Relaxed surfaces of Ba3Pt4Au11 (P-62m)

Miller indices refer to the conventional cell with roughly a = 10.0 Å, c = 4.5 Å. A slab's termination, or an adsorbate's site, needn't be the most stable one. Unless it was free, the lattice is the bulk crystal's, which may come from another functional.

A (10-10) slab (22 Au, 6 Ba and 8 Pt atoms), relaxed in r2SCAN:
36
Lattice="4.4685 0 0 0 9.9611 0 0 0 33.0453" pbc="T T F"
Au 2.234 5.726 8.067
Pt 0 6.69 9.302
Ba 0 3.426 9.366
Au 2.234 8.306 9.412
Au 0 9.843 9.449
Au 2.234 0.915 10.659
Au 2.234 5.851 10.842
Pt 0 1.661 12.13
Au 2.234 3.313 12.197
Pt 0 4.962 12.188
Ba 0 8.239 12.239
Au 2.234 0.843 13.604
Au 2.234 5.776 13.676
Ba 0 3.342 15.005
Au 0 0 15.086
Pt 0 6.647 15.121
Au 2.234 8.288 15.088
Au 2.234 0.841 16.52
Au 2.234 5.822 16.525
Pt 0 1.666 17.924
Au 2.234 3.308 17.957
Au 0 4.98 17.959
Ba 0 8.323 18.04
Au 2.234 0.795 19.369
Au 2.234 5.824 19.442
Ba 0 3.259 20.806
Au 2.234 8.293 20.848
Pt 0 6.642 20.915
Pt 0 9.943 20.857
Au 2.234 0.871 22.203
Au 2.234 5.895 22.386
Au 2.234 3.326 23.633
Au 0 4.862 23.596
Pt 0 1.709 23.743
Ba 0 8.406 23.679
Au 2.234 0.746 24.978

A (10-10) slab (22 Au, 6 Ba and 8 Pt atoms), relaxed in r2SCAN with the first 18 atoms held:
36
Lattice="4.4685 0 0 0 9.9611 0 0 0 31.6332" pbc="T T F"
Pt 0 1.645 12.217
Au 2.234 3.32 12.217
Pt 0 4.981 12.217
Ba 0 8.23 12.217
Au 2.234 0.824 13.637
Au 2.234 5.811 13.656
Ba 0 3.356 15.032
Au 0 0 15.093
Pt 0 6.648 15.106
Au 2.234 8.288 15.107
Au 2.234 0.848 16.534
Au 2.234 5.829 16.527
Pt 0 1.668 17.955
Au 2.234 3.308 17.954
Au 0 4.981 17.968
Ba 0 8.336 18.029
Au 2.234 0.83 19.405
Au 2.234 5.805 19.424
Au 2.234 1.097 8.058
Au 2.234 5.759 8.056
Au 0 9.847 9.162
Ba 0 3.401 9.331
Pt 0 6.754 9.267
Au 2.234 8.301 9.376
Au 2.234 0.822 10.807
Au 2.234 5.831 10.822
Ba 0 3.28 20.803
Au 2.234 8.285 20.826
Pt 0 0.01 20.863
Pt 0 6.594 20.906
Au 2.234 0.746 22.345
Au 2.234 5.893 22.411
Pt 0 1.787 23.428
Ba 0 8.408 23.535
Au 2.234 3.267 23.632
Au 0 4.847 23.643

A (30-31) slab (55 Au, 15 Ba and 20 Pt atoms), relaxed in r2SCAN with the first 21 atoms held:
90
Lattice="9.9611 0 0 4.9806 15.9413 0 0 0 27.879" pbc="T T F"
Au 1.673 2.532 12.713
Au 6.653 7.831 12.736
Au 11.622 13.152 12.725
Au 4.15 1.747 13.933
Au 9.137 1.737 13.949
Pt 3.313 4.41 13.923
Au 9.961 4.403 13.934
Au 4.132 7.058 13.937
Au 9.113 7.062 13.93
Au 4.981 9.717 13.934
Pt 8.293 9.71 13.945
Ba 11.586 9.75 13.882
Au 4.156 12.384 13.919
Au 9.131 12.374 13.934
Ba 6.711 15.031 13.934
Pt 9.961 15.031 13.934
Pt 13.296 15.031 13.934
Ba 6.605 4.37 13.985
Au 6.642 0.968 15.143
Au 11.634 6.29 15.131
Au 6.653 11.588 15.154
Au 6.671 0.229 8.32
Ba 6.646 7.522 8.846
Ba 1.592 2.135 8.896
Ba 11.591 12.726 8.941
Au 4.895 2.184 9.032
Au 5.108 12.686 9.04
Au 9.165 4.795 9.107
Au 4.089 4.855 9.083
Au 4.208 10.146 9.144
Au 9.062 10.117 9.115
Au 9.17 15.405 9.085
Au 14.107 15.388 9.076
Pt 8.429 2.108 9.24
Pt 3.484 7.435 9.254
Pt 9.757 7.411 9.299
Pt 8.348 12.685 9.314
Au 6.663 14.718 10.137
Au 11.608 9.312 10.21
Au 6.659 4.017 10.287
Pt 8.228 6.05 11.394
Ba 11.612 5.965 11.405
Pt 10.043 11.356 11.409
Au 10.005 0.633 11.495
Pt 3.203 0.672 11.456
Au 4.121 3.309 11.504
Au 5.08 5.979 11.467
Ba 6.676 11.257 11.505
Pt 13.146 11.284 11.481
Au 14.145 13.896 11.513
Ba 6.58 0.619 11.568
Au 9.125 3.344 11.55
Au 4.149 8.655 11.551
Au 9.133 8.688 11.578
Au 9.109 13.976 11.562
Au 4.13 0.143 16.306
Au 9.176 0.213 16.345
Au 4.139 5.451 16.297
Au 9.146 5.472 16.321
Au 4.112 10.772 16.315
Ba 11.568 13.504 16.301
Pt 5.053 2.77 16.444
Pt 8.195 2.829 16.383
Ba 1.699 2.877 16.371
Ba 6.632 8.12 16.352
Au 10.068 8.145 16.417
Au 9.126 10.806 16.356
Pt 8.191 13.438 16.417
Au 5.034 13.468 16.386
Pt 3.232 8.098 16.461
Au 6.633 4.776 17.612
Au 11.64 10.056 17.691
Au 6.663 15.341 17.721
Pt 3.365 1.433 18.557
Pt 4.798 6.677 18.602
Pt 8.47 6.657 18.645
Pt 13.379 12.041 18.614
Au 4.061 4.01 18.73
Au 9.22 3.993 18.715
Au 10.081 1.438 18.816
Au 9.092 9.309 18.808
Au 4.198 9.36 18.785
Au 9.898 11.973 18.816
Au 9.163 14.667 18.786
Au 14.109 14.683 18.788
Ba 6.605 1.408 18.931
Ba 6.571 11.948 19.018
Ba 11.65 6.64 19.062
Au 6.632 8.441 19.556
Au 11.651 13.935 19.559

A (11-20) slab (33 Au, 9 Ba and 12 Pt atoms), relaxed in r2SCAN with the first 18 atoms held:
54
Lattice="4.4685 0 0 0 17.2532 0 0 0 29.1168" pbc="T T F"
Au 2.234 2.889 12.928
Ba 0 5.812 12.881
Au 2.234 8.627 12.917
Ba 0 11.441 12.881
Au 2.234 14.364 12.928
Ba 0 0 12.986
Pt 0 2.888 14.569
Pt 0 8.627 14.591
Pt 0 14.365 14.569
Au 2.234 1.438 15.406
Au 2.234 4.309 15.388
Au 2.234 7.207 15.412
Au 2.234 10.047 15.412
Au 2.234 12.944 15.388
Au 2.234 15.815 15.406
Pt 0 0 16.236
Au 0 5.751 16.236
Au 0 11.502 16.236
Au 2.234 0 7.888
Ba 0 2.87 7.944
Au 2.234 5.738 7.89
Au 2.234 11.515 7.89
Ba 0 14.383 7.944
Ba 0 8.627 8.034
Pt 0 0 9.499
Pt 0 5.731 9.467
Pt 0 11.522 9.467
Au 2.234 1.426 10.388
Au 2.234 4.328 10.392
Au 2.234 7.18 10.406
Au 2.234 10.073 10.406
Au 2.234 12.925 10.392
Au 2.234 15.827 10.388
Au 0 2.87 11.233
Pt 0 8.627 11.198
Au 0 14.383 11.233
Au 2.234 0 17.911
Ba 0 2.819 17.895
Ba 0 8.627 17.882
Ba 0 14.434 17.895
Au 2.234 5.713 17.959
Au 2.234 11.54 17.959
Pt 0 0 19.683
Pt 0 5.823 19.808
Pt 0 11.43 19.808
Au 2.234 1.443 20.387
Au 2.234 4.3 20.382
Au 2.234 7.213 20.409
Au 2.234 10.04 20.409
Au 2.234 12.954 20.382
Au 2.234 15.811 20.387
Pt 0 8.627 20.756
Au 0 2.887 21.019
Au 0 14.366 21.019

A (21-31) slab (44 Au, 12 Ba and 16 Pt atoms), relaxed in r2SCAN with the first 30 atoms held:
72
Lattice="10.9175 0 0 -0.8864 13.3532 0 0 0 25.9123" pbc="T T F"
Au 5.644 12.081 10.986
Pt 6.681 1.482 11.418
Au 8.343 3.7 11.434
Au 10.031 5.923 11.426
Ba 2.522 10.352 11.407
Au 7.917 10.373 11.426
Au 10.193 8.676 11.85
Au 1.991 0.27 12.316
Au 3.658 2.509 12.304
Au 1.554 6.947 12.311
Ba 6.969 7.01 12.266
Pt -0.559 11.406 12.3
Au 3.798 5.261 12.744
Ba 0.596 3.518 13.238
Au 6.099 3.551 13.168
Pt 3.965 7.991 13.194
Au 5.644 10.222 13.182
Pt 7.316 12.448 13.182
Au 8.359 1.84 13.62
Ba 5.237 0.11 14.041
Au 10.632 0.132 14.059
Pt 8.51 4.594 14.052
Au 10.172 6.812 14.067
Au 0.943 9.035 14.06
Au 1.105 11.789 14.484
Pt 2.157 1.165 14.934
Au 3.82 3.382 14.95
Au 5.487 5.621 14.938
Au 3.383 10.059 14.945
Ba 8.798 10.122 14.9
Au 1.928 4.005 7.968
Ba 6.899 10.486 8.017
Pt 0.228 1.807 8.201
Pt 3.51 6.133 8.211
Au 1.675 10.542 8.286
Au 3.837 8.889 8.353
Ba 0.585 7.254 8.628
Au 8.375 2.57 8.68
Au 6.608 0.512 8.799
Au 6.069 7.174 8.821
Pt 4.103 11.608 8.825
Au 8.236 5.553 9.246
Au 0.683 12.912 9.184
Ba 5.179 3.711 9.369
Au 10.195 10.467 9.605
Au 10.58 3.944 9.681
Pt 8.471 8.25 9.671
Au 2 2.135 10.166
Au 4.22 0.373 10.478
Pt 2.187 4.907 10.548
Ba 9.686 0.37 10.628
Au 3.839 7.144 10.634
Pt 5.495 9.341 10.595
Au 5.65 8.361 15.411
Pt 5.781 11.11 15.722
Au 8.402 0.053 15.849
Pt 10.076 2.295 15.785
Au 7.971 6.555 15.868
Au 10.327 4.974 16.246
Ba 2.436 6.783 16.231
Pt 10.288 7.852 16.571
Au 1.565 3.304 16.677
Au 0.905 10.021 16.707
Au 2.712 12.161 16.761
Ba 7.13 3.255 16.854
Au 3.871 1.568 17.128
Au 5.174 13.288 17.304
Pt 4.129 4.334 17.39
Ba 0.551 0.011 17.476
Au 5.727 6.435 17.603
Au 7.523 8.673 17.556
Au 7.466 11.38 17.775

A (21-30) slab (44 Au, 12 Ba and 16 Pt atoms), relaxed in r2SCAN with the first 36 atoms held:
72
Lattice="4.4685 0 0 0 26.3547 0 0 0 30.465" pbc="T T F"
Au 2.234 11.592 12.247
Au 2.234 24.775 12.253
Pt 0 4.404 12.771
Au 2.234 8.803 12.783
Au 0 13.177 12.781
Ba 0 21.896 12.758
Au 2.234 5.954 13.307
Au 2.234 19.139 13.325
Ba 0 16.368 13.822
Au 2.234 3.138 13.867
Au 0 7.53 13.868
Pt 0 25.086 13.863
Au 2.234 0.313 14.411
Au 2.234 13.507 14.421
Au 2.234 23.845 14.936
Pt 0 1.882 14.955
Ba 0 10.681 15.024
Pt 0 19.455 14.969
Au 2.234 7.832 15.513
Au 2.234 21.005 15.507
Ba 0 4.953 16.019
Pt 0 13.816 16.032
Au 2.234 18.216 16.044
Au 0 22.59 16.042
Au 2.234 2.196 16.586
Au 2.234 15.366 16.568
Pt 0 8.143 17.124
Au 2.234 12.55 17.128
Au 0 16.942 17.129
Ba 0 25.781 17.082
Au 2.234 9.725 17.672
Au 2.234 22.919 17.682
Pt 0 2.513 18.23
Au 2.234 6.903 18.197
Pt 0 11.295 18.215
Ba 0 20.093 18.285
Au 2.234 20.771 8.015
Ba 0 18.209 8.546
Au 2.234 15.295 8.936
Ba 0 12.52 9.544
Pt 0 21.342 9.487
Au 2.234 9.69 10.053
Au 2.234 22.839 10.127
Pt 0 15.624 10.487
Ba 0 6.891 10.639
Au 2.234 20.047 10.679
Au 0 24.294 10.692
Au 2.234 4.117 11.144
Au 2.234 17.19 11.159
Pt 0 10.033 11.621
Au 2.234 14.416 11.663
Pt 0 18.745 11.654
Ba 0 1.285 11.802
Au 2.234 4.075 18.734
Au 2.234 17.294 18.828
Au 0 5.593 19.136
Au 2.234 1.258 19.282
Ba 0 14.451 19.268
Pt 0 23.214 19.508
Au 2.234 11.684 19.793
Au 2.234 24.81 19.796
Au 0 26.309 20.166
Ba 0 8.921 20.359
Au 2.234 21.987 20.409
Pt 0 17.756 20.636
Au 2.234 19.225 20.988
Pt 0 20.698 21.09
Pt 0 11.979 21.514
Au 2.234 16.371 21.473
Au 2.234 13.568 21.924
Au 0 15.076 22.323
Au 2.234 10.682 22.371
